Relaxed point defects in BaWO4 (P21/c)

Each is one defect in a periodic cell, named by the atoms that it adds and removes. Nearby atoms may have rearranged, and its site needn't be the most stable one. Unless it was free, the lattice is the bulk crystal's, which may come from another functional.

One interstitial Cl atom (Ba16ClO64W16, charge -1), loosely relaxed in r2SCAN:
97
Lattice="7.5125 -7.1677 -0.0023 7.5125 7.1677 -0.0023 0.9938 0 13.2381" pbc="T T T"
O 13.642 -0.824 0.184
O 6.068 -0.93 0.356
O 8.871 -1.586 0.6
O 3.916 1.046 0.624
O 11.443 1.052 0.615
O 8.793 5.603 0.612
O 7.829 -4.162 0.888
W 6.792 4.806 0.937
W 6.829 -2.471 0.994
O 7.842 3.134 0.974
W 2.564 -0.312 1.06
W 10.137 -0.31 1.073
O 5.278 3.881 1.079
O 5.333 -3.379 1.38
Ba 10.197 -3.812 1.705
Ba 10.26 3.226 1.878
Ba 6.52 1.103 1.956
Ba 13.914 1.104 2.071
O 3.498 -1.257 2.22
O 11.132 -1.244 2.194
O 1.624 0.701 2.206
O 9.241 0.681 2.275
O 7.3 -1.976 2.646
O 7.023 5.398 2.625
Cl 4.209 1.851 3.69
O 12.014 1.815 3.868
O 7.954 -4.866 4.293
O 9.9 -2.926 4.282
O 6.138 -0.002 4.298
O 8.131 2.315 4.343
O 10.012 4.273 4.307
Ba 5.28 -2.571 4.437
Ba 12.7 -2.45 4.534
Ba 8.825 -0.433 4.703
Ba 1.608 -0.299 4.676
O 13.824 0.175 5.098
W 8.952 -3.949 5.431
W 12.36 1.12 5.513
W 9.083 3.264 5.48
O 11.266 -0.485 5.628
O 4.023 -0.521 5.752
O 7.636 -2.585 5.916
W 5.542 0.734 5.86
O 7.741 4.64 5.864
O 2.585 1.944 5.975
O 10.369 2.024 5.955
O 5.657 2.53 6.13
O 5.577 -4.581 6.306
O 7.102 0.252 6.537
O 10.31 -2.535 6.919
O 10.297 4.648 6.922
O 13.087 -1.947 7.171
O 8.192 -4.462 7.34
O 5.489 -2.061 7.271
O 8.285 2.747 7.329
O 12.216 0.517 7.578
W 3.659 -1.14 7.731
W 11.138 -1.112 7.701
W 6.941 4.072 7.679
W 6.907 -3.108 7.774
O 4.824 0.469 7.776
O 2.256 -0.104 8.18
O 9.76 -0.12 8.273
Ba 14.632 0.54 8.437
Ba 10.766 -4.671 8.543
Ba 10.843 2.523 8.598
O 5.988 3.066 8.834
O 7.838 5.062 8.824
O 7.816 -2.098 8.892
O 6.043 -4.179 8.953
Ba 7.209 0.703 8.951
O 11.509 -1.877 9.309
O 3.918 -1.908 9.368
O 8.789 -5.303 10.428
O 8.97 2.015 10.502
O 14.205 -0.553 10.841
O 4.894 1.328 10.895
O 12.267 1.346 10.918
Ba 9.591 -1.091 11.107
Ba 1.991 -1.016 11.062
O 6.718 -0.688 11.058
Ba 5.638 -3.131 11.332
Ba 5.654 4.052 11.29
O 10.577 -3.737 11.813
W 13.294 0.438 12.031
W 9.076 -4.677 12.102
W 5.778 0.412 12.127
O 10.684 3.432 12.118
O 8.097 4.19 12.147
O 8.069 -2.979 12.188
W 9.155 2.539 12.222
O 7.046 -5.441 12.447
O 4.424 -0.939 12.507
O 12 -0.942 12.492
O 7.109 1.668 12.468
O 2.297 0.977 12.823
O 9.772 0.962 12.937

One interstitial Cl atom (Ba16ClO64W16, charge +1), loosely relaxed in r2SCAN:
97
Lattice="7.5125 -7.1677 -0.0023 7.5125 7.1677 -0.0023 0.9938 0 13.2381" pbc="T T T"
O 13.559 -0.955 0.288
O 6.043 -0.973 0.398
O 8.75 5.552 0.403
O 8.834 -1.624 0.61
O 3.814 1.031 0.557
W 2.269 -0.141 0.651
O 11.466 0.981 0.697
O 7.911 -4.129 0.921
O 7.945 3.104 0.935
W 6.831 4.717 1.005
W 6.881 -2.423 1.117
W 10.141 -0.388 1.091
O 5.391 3.742 1.442
O 5.454 -3.401 1.59
O 3.387 -1.395 1.809
Ba 10.296 -4.004 1.998
Ba 10.315 3.115 1.969
O 1.61 0.592 2.145
Ba 13.892 1.1 2.107
Ba 6.584 1.179 2.051
O 11.095 -1.354 2.213
O 9.245 0.613 2.292
O 7.248 5.378 2.634
O 7.292 -1.793 2.752
Cl 4.124 -0.46 2.937
O 12.054 1.815 3.942
O 4.716 1.801 4.026
O 8.224 2.315 4.331
O 10.109 4.261 4.343
O 8.239 -4.888 4.369
O 10.108 -2.944 4.378
Ba 5.354 4.669 4.545
Ba 5.422 -2.606 4.666
Ba 1.464 -0.4 4.729
Ba 8.983 -0.408 4.734
O 13.866 0.166 5.12
W 9.181 -3.955 5.546
O 6.467 0.222 5.451
W 9.163 3.248 5.503
O 11.373 -0.555 5.642
W 12.407 1.106 5.579
O 3.912 -0.525 5.739
W 4.965 1.147 5.704
O 7.823 4.593 5.912
O 7.845 -2.607 5.971
O 2.933 1.944 6.016
O 10.422 1.971 5.99
O 5.7 -4.609 6.353
O 5.651 2.687 6.414
O 10.445 -2.65 6.968
O 10.423 4.56 6.954
O 5.704 -1.966 7.321
O 13.195 -1.918 7.278
O 8.28 2.63 7.304
O 8.308 -4.569 7.351
O 12.207 0.532 7.612
W 11.196 -1.151 7.697
W 3.689 -1.133 7.718
O 4.715 0.557 7.72
W 6.948 3.972 7.748
W 6.994 -3.207 7.803
O 9.726 -0.202 8.084
O 2.228 -0.194 8.177
Ba 7.141 0.439 8.518
Ba 14.604 0.439 8.48
Ba 10.748 2.481 8.709
Ba 10.755 -4.672 8.756
O 7.954 -2.267 8.939
O 7.93 4.931 8.859
O 6.049 -4.212 8.951
O 6.056 2.998 8.959
O 4.026 -1.865 9.346
O 11.518 -1.803 9.357
O 8.62 -5.223 10.463
O 8.75 1.73 10.503
O 6.757 -0.62 10.95
O 14.226 -0.581 10.918
O 4.909 1.382 10.911
Ba 9.429 5.948 10.908
O 12.327 1.349 10.98
Ba 9.536 -1.033 11.093
Ba 5.576 -3.121 11.317
Ba 5.6 4.048 11.335
O 10.497 -3.767 11.734
O 10.504 3.42 11.672
W 8.953 -4.571 12.099
W 5.808 0.408 12.069
W 13.301 0.405 12.101
W 9.069 2.453 12.133
O 7.992 -2.969 12.218
O 7.991 4.091 12.195
O 4.399 -0.924 12.354
O 11.963 -0.951 12.508
O 7.056 -5.488 12.592
O 7.099 1.618 12.61
O 2.224 0.913 12.729
O 9.842 0.988 12.919

One interstitial Cl atom (Ba16ClO64W16, charge +3), loosely relaxed in r2SCAN:
97
Lattice="7.5125 -7.1677 -0.0023 7.5125 7.1677 -0.0023 0.9938 0 13.2381" pbc="T T T"
O 13.615 -1.017 0.213
O 6.102 -0.831 0.254
O 11.476 0.949 0.632
O 8.887 5.561 0.565
O 8.83 -1.711 0.706
O 3.977 0.975 0.663
O 7.969 3.048 0.933
W 6.93 4.702 0.985
W 6.803 -2.242 1.05
W 2.675 -0.405 1.104
W 10.145 -0.399 1.074
O 5.389 -3.287 1.324
O 5.485 3.747 1.453
Ba 10.51 -4.064 1.924
Ba 10.344 3.137 1.868
O 7.84 -4.017 1.983
Ba 13.819 0.873 2.029
Ba 6.491 1.193 2.102
O 11.142 -1.323 2.196
O 1.721 0.626 2.224
O 3.593 -1.341 2.27
O 9.255 0.617 2.252
O 7.255 5.429 2.62
O 6.997 -1.52 2.706
Cl 7.69 -3.691 3.57
O 11.991 1.789 3.832
O 4.549 1.796 3.93
O 9.985 4.223 4.282
O 8.382 -4.847 4.353
O 10.198 -2.939 4.434
O 8.126 2.279 4.353
Ba 5.434 4.698 4.495
Ba 5.086 -2.394 4.554
Ba 1.443 -0.424 4.653
Ba 8.966 -0.345 4.677
O 13.83 0.224 5.032
O 6.378 0.19 5.214
W 12.369 1.173 5.479
W 9.102 3.216 5.483
O 3.813 -0.48 5.649
W 4.92 1.139 5.582
O 11.386 -0.555 5.673
W 9.512 -3.684 5.91
O 7.886 -2.622 5.888
O 10.404 1.95 5.935
O 7.806 4.584 5.92
O 2.916 1.93 6.045
O 5.674 -4.531 6.196
O 5.636 2.656 6.321
O 10.442 4.549 6.887
O 10.491 -2.703 7.098
O 5.673 -1.972 7.209
O 8.293 -4.576 7.295
O 13.194 -1.921 7.261
O 8.262 2.596 7.291
O 4.751 0.5 7.614
O 12.247 0.635 7.625
W 6.913 -3.242 7.707
W 3.695 -1.155 7.686
W 11.322 -0.973 7.722
W 6.946 3.944 7.738
O 9.745 -0.221 8.041
O 2.253 -0.208 8.148
Ba 14.681 0.365 8.43
Ba 7.134 0.404 8.521
Ba 10.703 2.549 8.728
Ba 3.345 2.328 8.835
O 6.001 -4.24 8.873
O 7.881 -2.308 8.854
O 6.025 2.96 8.922
O 7.938 4.868 8.861
O 4.035 -1.881 9.314
O 11.632 -1.62 9.361
O 8.722 -5.602 10.346
O 8.787 1.718 10.487
O 14.221 -0.65 10.864
O 4.837 1.314 10.93
O 12.339 1.299 10.926
O 6.752 -0.65 10.952
Ba 9.547 -1.111 11.085
Ba 9.553 5.974 11.071
Ba 5.662 -3.171 11.333
Ba 5.669 3.997 11.333
O 10.413 -3.808 11.406
O 10.586 3.341 11.726
W 9.02 -4.831 11.926
W 13.296 0.336 12.033
W 5.813 0.402 12.077
W 9.111 2.405 12.13
O 8.091 4.085 12.192
O 7.109 -5.555 12.486
O 4.502 -0.976 12.519
O 11.961 -1.01 12.485
O 7.079 1.668 12.533
O 8.172 -3.223 12.563
O 9.825 0.895 12.895
O 2.307 1.113 12.929

One interstitial Cl atom (Ba16ClO64W16, charge +5), loosely relaxed in r2SCAN:
97
Lattice="7.5125 -7.1677 -0.0023 7.5125 7.1677 -0.0023 0.9938 0 13.2381" pbc="T T T"
O 13.273 -1.041 0.247
O 6.292 -0.915 0.242
O 8.841 -1.715 0.629
O 11.375 0.989 0.64
O 4.206 1.216 0.715
Cl 8.201 6.555 0.733
O 7.808 3.12 0.91
W 6.475 4.524 0.861
O 7.724 -4.25 0.958
W 6.869 -2.438 1.054
W 10.119 -0.416 1.072
O 5.283 -3.273 1.245
O 1.908 -1.535 1.206
O 5.091 3.571 1.285
W 3.412 -0.202 1.472
Ba 10.103 -3.906 1.917
Ba 10.172 3.061 2.046
Ba 6.617 1.091 2.125
O 11.147 -1.323 2.169
Ba 13.609 1.155 2.175
O 9.223 0.553 2.301
O 7.067 5.276 2.423
O 2.208 0.66 2.477
O 7.187 -1.914 2.717
O 4.491 -0.866 2.668
O 4.605 2.192 3.691
O 11.974 1.974 3.994
O 8.269 2.4 4.234
O 8.145 -4.774 4.321
O 9.974 -2.8 4.316
Ba 12.778 -2.272 4.435
O 10.099 4.407 4.446
Ba 5.385 -2.507 4.641
Ba 8.898 -0.299 4.802
Ba 1.377 -0.279 4.862
O 6.181 0.344 4.904
O 13.791 0.277 5.047
W 4.844 1.48 5.292
W 9.1 -3.832 5.468
W 9.124 3.287 5.494
O 11.31 -0.466 5.618
W 12.337 1.192 5.605
O 2.921 1.965 5.797
O 7.813 4.651 5.941
O 7.775 -2.553 5.984
O 10.374 2.02 6.015
O 3.966 -0.357 6.05
O 5.654 2.803 6.125
O 5.634 -4.542 6.426
O 10.425 -2.673 6.878
O 10.386 4.458 7.082
O 13.147 -1.929 7.24
O 4.602 0.406 7.189
O 8.181 2.589 7.209
O 8.282 -4.607 7.288
O 5.648 -1.934 7.459
O 12.203 0.494 7.611
W 11.16 -1.179 7.657
W 6.897 3.961 7.693
W 6.992 -3.288 7.828
W 3.742 -1.427 7.921
O 9.684 -0.226 8.021
O 2.425 -0.279 8.384
Ba 7.122 0.404 8.429
Ba 14.592 0.373 8.507
Ba 10.646 -4.724 8.679
O 5.917 2.862 8.748
Ba 10.752 2.322 8.772
O 8.023 -2.339 8.873
O 7.839 4.837 8.894
O 6.119 -4.25 9.038
O 11.422 -1.885 9.304
O 3.983 -2.15 9.528
O 8.8 1.72 10.472
O 8.838 -5.503 10.594
O 6.717 -0.726 10.834
O 14.173 -0.684 10.88
O 4.79 1.142 10.922
Ba 9.409 5.929 10.912
O 12.328 1.298 10.976
Ba 9.507 -1.023 11.061
Ba 5.486 3.924 11.199
Ba 5.536 -3.291 11.527
O 10.436 3.471 11.796
O 8.101 -3.094 12.009
W 5.893 0.31 12.016
W 13.258 0.279 12.078
W 9.035 2.415 12.132
W 8.906 -4.702 12.208
O 10.596 -4.163 12.194
O 7.889 4.121 12.181
O 11.867 -0.995 12.449
O 7.103 1.629 12.407
O 7.116 -5.672 12.608
O 4.717 -0.971 12.856
O 9.774 0.971 12.929
O 2.34 0.469 13.002

One interstitial Cl atom (Ba16ClO64W16, atomic moments summing to 0.9 μB), loosely relaxed in r2SCAN:
97
Lattice="7.5125 -7.1677 -0.0023 7.5125 7.1677 -0.0023 0.9938 0 13.2381" pbc="T T T"
O 13.411 -0.991 0.254
O 8.531 5.734 0.307
O 6.019 -1.005 0.372
O 3.833 0.999 0.541
O 8.796 -1.627 0.564
O 11.443 0.949 0.701
W 2.37 -0.297 0.765
O 7.918 -4.133 0.919
O 7.966 3.179 0.924
W 6.78 4.734 0.972
W 6.855 -2.465 1.09
W 10.11 -0.43 1.064
O 5.374 3.701 1.408
O 5.432 -3.45 1.572
O 3.196 -1.672 1.624
Ba 10.285 -4.068 1.998
Ba 13.946 1.076 2.035
Ba 6.573 1.186 2.001
Ba 10.308 2.969 2.067
O 11.055 -1.409 2.182
O 1.656 0.577 2.17
O 9.2 0.548 2.284
O 7.168 5.421 2.606
O 7.304 -1.847 2.728
Cl 4.309 -0.469 3.063
O 12.126 1.779 3.965
O 4.742 1.975 4.063
O 8.299 2.297 4.346
O 8.238 -4.9 4.384
O 10.106 -2.954 4.383
O 10.154 4.253 4.383
Ba 5.361 4.668 4.561
Ba 5.459 -2.629 4.665
Ba 1.519 -0.423 4.683
Ba 8.986 -0.434 4.721
O 13.928 0.159 5.234
O 6.464 0.249 5.398
W 9.202 3.245 5.541
W 9.182 -3.961 5.554
W 12.452 1.097 5.619
O 11.392 -0.546 5.65
W 4.969 1.179 5.686
O 3.923 -0.498 5.774
O 7.838 4.583 5.913
O 7.856 -2.602 5.978
O 2.94 1.943 6.022
O 10.474 1.986 6.024
O 5.724 -4.606 6.397
O 5.684 2.676 6.453
O 10.462 -2.65 6.963
O 10.435 4.578 6.982
O 5.722 -1.949 7.331
O 13.206 -1.917 7.294
O 8.316 2.641 7.332
O 8.326 -4.549 7.366
O 12.216 0.531 7.643
W 3.706 -1.108 7.739
W 11.192 -1.144 7.703
O 4.735 0.573 7.729
W 7.007 -3.188 7.821
W 6.977 3.993 7.761
O 9.718 -0.195 8.056
O 2.248 -0.167 8.199
Ba 7.147 0.469 8.528
Ba 14.64 0.461 8.471
Ba 10.773 2.503 8.75
Ba 10.755 -4.663 8.777
O 7.967 4.971 8.847
O 7.983 -2.236 8.933
O 6.074 -4.179 8.988
O 6.097 3.034 8.988
O 4.042 -1.843 9.363
O 11.503 -1.791 9.36
O 8.631 -5.312 10.452
O 8.756 1.737 10.489
O 6.721 -0.614 10.93
O 14.163 -0.575 10.883
O 4.902 1.43 10.877
Ba 9.42 6.056 10.928
O 12.292 1.39 10.991
Ba 9.471 -1.056 11.11
Ba 5.563 -3.1 11.386
Ba 5.55 4.076 11.359
O 10.463 -3.714 11.621
O 10.475 3.458 11.644
W 5.768 0.433 12.039
W 9.003 -4.641 12.086
W 13.267 0.412 12.089
W 9.053 2.478 12.118
O 7.98 -3.02 12.239
O 7.952 4.09 12.168
O 4.349 -0.883 12.277
O 11.892 -0.932 12.467
O 7.043 -5.52 12.581
O 7.092 1.618 12.584
O 2.299 1.003 12.759
O 9.818 1.02 12.925

One interstitial Cl atom (Ba16ClO64W16, charge +2, atomic moments summing to 0.9 μB), loosely relaxed in r2SCAN:
97
Lattice="7.5125 -7.1677 -0.0023 7.5125 7.1677 -0.0023 0.9938 0 13.2381" pbc="T T T"
O 13.595 -1.058 0.203
O 6.056 -0.881 0.297
O 8.84 -1.643 0.609
O 11.444 0.992 0.592
O 8.871 5.523 0.582
O 3.933 1 0.66
O 7.861 -4.089 0.871
O 7.943 3.014 0.929
W 10.121 -0.35 1.043
W 6.901 4.668 0.986
W 6.834 -2.305 1.054
W 2.609 -0.365 1.077
O 5.443 3.723 1.447
O 5.426 -3.308 1.496
Ba 10.375 -3.98 1.871
Ba 10.323 3.181 1.882
Ba 13.761 0.861 1.967
Ba 6.432 1.159 2.11
O 11.099 -1.28 2.193
O 9.212 0.649 2.218
O 1.632 0.674 2.183
O 3.526 -1.268 2.283
O 7.227 5.381 2.626
O 7.174 -1.592 2.673
Cl 7.64 -4.181 3.556
O 11.948 1.744 3.837
O 4.504 1.793 3.954
O 10.071 4.182 4.316
O 10.133 -3.003 4.41
O 8.188 2.251 4.357
Ba 5.233 -2.401 4.532
Ba 5.392 4.669 4.503
Ba 1.476 -0.488 4.594
Ba 8.98 -0.398 4.634
O 8.379 -5.019 4.737
O 13.812 0.173 4.995
O 6.37 0.171 5.145
W 12.379 1.147 5.473
W 9.143 3.195 5.499
W 4.923 1.128 5.587
O 11.37 -0.57 5.692
O 3.828 -0.503 5.66
W 9.491 -3.716 5.921
O 7.821 4.557 5.9
O 7.913 -2.591 5.985
O 10.433 1.94 5.993
O 5.711 -4.568 6.18
O 2.992 1.955 6.161
O 5.702 2.626 6.305
O 10.419 4.554 6.927
O 10.514 -2.678 7.084
O 5.669 -1.981 7.208
O 13.213 -1.927 7.242
O 8.291 2.599 7.309
O 8.347 -4.533 7.427
O 4.773 0.497 7.625
O 12.28 0.608 7.63
W 6.943 -3.208 7.742
W 3.704 -1.153 7.689
W 11.334 -0.989 7.735
W 6.962 3.951 7.725
O 9.778 -0.211 8.106
O 2.282 -0.188 8.196
Ba 7.149 0.425 8.534
Ba 14.717 0.417 8.454
Ba 10.724 2.536 8.729
O 7.943 4.891 8.847
O 5.995 -4.239 8.856
O 7.843 -2.254 8.924
Ba 3.346 2.349 8.879
O 6.038 2.971 8.914
O 4.059 -1.872 9.32
O 11.645 -1.688 9.36
O 8.714 -5.438 10.44
O 8.761 1.726 10.48
O 14.253 -0.636 10.855
O 4.865 1.309 10.939
O 12.356 1.305 10.883
O 6.756 -0.65 10.961
Ba 9.554 -1.13 11.072
Ba 9.549 5.967 11.063
Ba 5.651 -3.174 11.277
Ba 5.676 3.997 11.337
O 10.495 -3.838 11.665
O 10.569 3.346 11.706
W 13.301 0.346 12.008
W 9.061 -4.834 12.089
W 5.816 0.377 12.099
W 9.102 2.401 12.123
O 8.081 4.073 12.192
O 8.064 -3.084 12.345
O 7.089 -5.567 12.524
O 4.497 -0.99 12.528
O 11.98 -0.993 12.464
O 7.096 1.632 12.567
O 2.333 0.895 12.817
O 9.853 0.898 12.855
